Relaxed point defects in SrGaMgCuSe4 (I-4)

Each is one defect in a periodic cell, named by the atoms that it adds and removes. Nearby atoms may have rearranged, and its site needn't be the most stable one. Unless it was free, the lattice is the bulk crystal's, which may come from another functional.

As in place of one Se atom (AsCu6Ga6Mg6Se23Sr6, charge +1), relaxed in r2SCAN:
48
Lattice="-6.8007 0 8.3913 -6.8007 0 -8.3913 -3.4004 -10.2011 -4.1957" pbc="T T T"
As -8.449 -8.955 -9.317
Se -11.543 -8.76 -7.074
Se -8.874 -4.764 -7.054
Mg -6.987 -10.07 -6.872
Mg -13.607 -10.193 -6.324
Cu -10.199 -6.768 -6.307
Mg -6.811 -3.351 -6.203
Se -8.239 -8.097 -5.567
Se -5.361 -5.419 -5.556
Se -8.299 -1.339 -5.584
Se -12.191 -5.471 -5.529
Sr -10.153 -10.185 -4.248
Ga -13.642 -6.83 -4.171
Ga -6.75 -6.809 -4.181
Sr -10.24 -3.411 -4.211
Ga -6.809 -0.09 -4.212
Sr -3.385 -3.515 -4.104
Se -12.257 -8.294 -2.859
Se -8.175 -5.394 -2.857
Se -5.366 -8.235 -2.823
Se -5.57 -1.602 -2.785
Se -14.953 -5.432 -2.742
Cu -6.802 -10.134 -2.181
Mg -10.24 -6.806 -2.071
Cu -13.686 -3.383 -2.087
Cu -6.856 -3.522 -2.012
Mg -3.288 -6.934 -1.763
Se -2.081 -2 -1.52
Se -8.76 -8.836 -1.384
Se -11.632 -4.692 -1.39
Se -4.844 -4.818 -1.308
Se -8.756 -2.035 -1.334
Sr -0.136 -0.033 -0.164
Ga -3.434 -3.334 -0.051
Ga -10.193 -10.182 -0.026
Sr -6.84 -6.82 0.04
Ga -10.225 -3.346 0.016
Sr -13.513 -6.622 0.083
Se -11.53 -8.722 1.324
Se -11.594 -1.871 1.342
Se -8.879 -4.808 1.367
Se -4.773 -1.945 1.362
Cu -10.19 -6.784 2.039
Mg -6.797 -3.405 2.058
Cu -10.183 -0.026 2.16
Se -8.261 -8.168 2.842
Se -8.254 -1.378 2.867
Se -5.463 -1.446 5.528

As in place of one Se atom (AsCu6Ga6Mg6Se23Sr6, atomic moments summing to 0.7 μB), relaxed in r2SCAN:
48
Lattice="-6.8007 0 8.3913 -6.8007 0 -8.3913 -3.4004 -10.2011 -4.1957" pbc="T T T"
As -8.516 -8.917 -9.38
Se -11.554 -8.782 -7.053
Se -8.857 -4.765 -7.045
Mg -7.013 -10.056 -6.913
Mg -13.61 -10.2 -6.301
Cu -10.178 -6.789 -6.317
Mg -6.808 -3.363 -6.199
Se -8.226 -8.119 -5.558
Se -8.287 -1.347 -5.578
Se -12.176 -5.477 -5.541
Se -5.358 -5.423 -5.532
Sr -10.143 -10.194 -4.259
Ga -13.618 -6.831 -4.174
Ga -6.766 -6.82 -4.173
Sr -10.228 -3.41 -4.214
Ga -6.806 -0.079 -4.204
Sr -3.397 -3.496 -4.097
Se -12.236 -8.285 -2.852
Se -8.181 -5.396 -2.855
Se -5.382 -8.234 -2.806
Se -14.941 -5.404 -2.79
Se -5.554 -1.595 -2.8
Cu -6.807 -10.151 -2.128
Mg -10.237 -6.792 -2.073
Cu -13.7 -3.356 -2.103
Cu -6.84 -3.528 -2.037
Mg -3.285 -6.907 -1.849
Se -2.085 -1.98 -1.494
Se -8.77 -8.832 -1.384
Se -11.636 -4.684 -1.388
Se -4.82 -4.828 -1.299
Se -8.762 -2.033 -1.327
Sr -0.142 -0.033 -0.135
Ga -10.198 -10.183 -0.029
Sr -6.82 -6.823 0.031
Ga -10.223 -3.349 0.014
Ga -3.42 -3.339 -0.039
Sr -13.532 -6.629 0.079
Se -11.542 -8.729 1.319
Se -11.598 -1.885 1.35
Se -8.877 -4.817 1.362
Se -4.778 -1.956 1.372
Cu -10.191 -6.793 2.038
Mg -6.797 -3.42 2.066
Cu -10.205 -0.014 2.205
Se -8.26 -8.174 2.863
Se -8.256 -1.384 2.862
Se -5.459 -1.434 5.523

As in place of one Se atom (AsCu15Ga15Mg15Se59Sr15, charge -1), relaxed in r2SCAN:
120
Lattice="13.6014 6.8007 0 -6.8007 13.6014 0 3.4004 10.2011 12.587" pbc="T T T"
Sr 6.799 6.803 0
Ga -3.409 10.186 0.025
Ga 3.4 10.21 0.005
Ga 10.196 10.205 0.023
Sr 6.804 13.608 0.004
Ga 3.416 17.014 0.006
Sr 6.865 20.455 0.155
Se 2.07 4.888 1.297
Se 4.767 8.772 1.35
Se 4.756 15.549 1.35
Se -1.98 15.587 1.313
Se 2.046 18.457 1.342
Se -2.033 8.748 1.359
Se 11.548 8.79 1.395
Se -4.749 11.596 1.403
Se 2.033 11.643 1.355
Se 8.833 11.651 1.361
Cu 3.403 6.815 2.068
Cu 10.226 6.803 2.116
Mg -0.011 10.208 2.11
Mg 6.81 10.203 2.12
Cu 3.393 13.601 2.099
Cu 10.207 13.593 2.133
Mg 0.016 17.019 2.081
Mg 6.782 17.005 2.12
Mg 0.075 3.384 2.151
Cu -3.429 13.674 2.294
Se 5.372 5.457 2.843
Se 12.184 12.237 2.843
Se -1.448 12.264 2.845
As -5.305 14.978 2.844
Se 1.441 8.175 2.857
Se 8.246 8.163 2.867
Se 5.357 12.239 2.856
Se 1.446 14.969 2.859
Se 8.231 14.95 2.865
Se 5.338 19.015 2.905
Ga 6.86 20.456 4.146
Ga 0.002 6.806 4.201
Ga 6.797 6.805 4.207
Sr 3.401 10.203 4.206
Sr 10.238 10.189 4.212
Ga 0.001 13.611 4.202
Ga 6.799 13.587 4.213
Sr -3.402 16.995 4.178
Sr 3.395 16.997 4.22
Sr 10.174 17.019 4.202
Se 1.355 12.158 5.547
Se 12.233 15.046 5.543
Se 1.354 5.366 5.559
Se 5.433 8.239 5.561
Se 8.166 12.146 5.551
Se -1.345 15.049 5.561
Se 5.432 15.022 5.564
Se 8.108 18.93 5.577
Se 1.35 18.964 5.561
Se 5.425 21.81 5.58
Mg 10.155 20.414 6.134
Mg 3.393 6.799 6.304
Cu -0.018 10.204 6.307
Cu 6.794 10.198 6.316
Mg 3.39 13.592 6.319
Mg 10.204 13.594 6.302
Cu -0.005 17.009 6.315
Cu 6.786 16.974 6.311
Mg 3.394 20.398 6.305
Cu 6.797 23.77 6.268
Se 11.649 11.562 7.049
Se 11.615 18.387 7.007
Se 8.772 22.446 7.038
Se 1.962 8.852 7.052
Se 4.832 11.554 7.059
Se 1.952 15.635 7.063
Se 8.77 15.627 7.06
Se 4.82 18.345 7.052
Se -1.962 18.367 7.062
Se 1.953 22.442 7.063
Sr 6.805 20.397 8.347
Ga 3.396 10.201 8.422
Sr -0.031 13.596 8.388
Sr 6.803 13.596 8.407
Sr 13.606 13.608 8.396
Ga 3.392 16.998 8.408
Ga 10.207 17.021 8.382
Sr -0.006 20.405 8.41
Ga 3.408 23.8 8.396
Ga 10.197 23.797 8.398
Se 2.035 11.657 9.747
Se 11.583 15.589 9.736
Se 8.841 18.445 9.745
Se 4.766 22.358 9.745
Se 8.841 25.245 9.747
Se 8.855 11.636 9.753
Se 4.759 15.564 9.752
Se 2.038 18.441 9.759
Se -2.036 22.365 9.762
Se 11.554 22.364 9.757
Cu 3.399 13.606 10.498
Cu 10.219 13.616 10.471
Mg 0.001 16.992 10.492
Mg 6.801 17.005 10.497
Mg 13.627 17.005 10.533
Cu 3.396 20.404 10.508
Cu 10.2 20.403 10.498
Mg 0.008 23.801 10.498
Mg 6.804 23.805 10.486
Cu 10.209 27.201 10.5
Se 5.382 12.252 11.217
Se 1.433 14.958 11.248
Se 8.253 14.97 11.206
Se -1.427 19.036 11.229
Se 12.166 19.047 11.247
Se 5.367 19.05 11.238
Se 8.24 21.768 11.245
Se 5.38 25.861 11.226
Se 1.434 21.757 11.261
Se 8.281 28.585 11.285
Ga 6.825 13.608 12.575
Sr 3.4 17.001 12.585
Sr 3.41 23.813 12.58
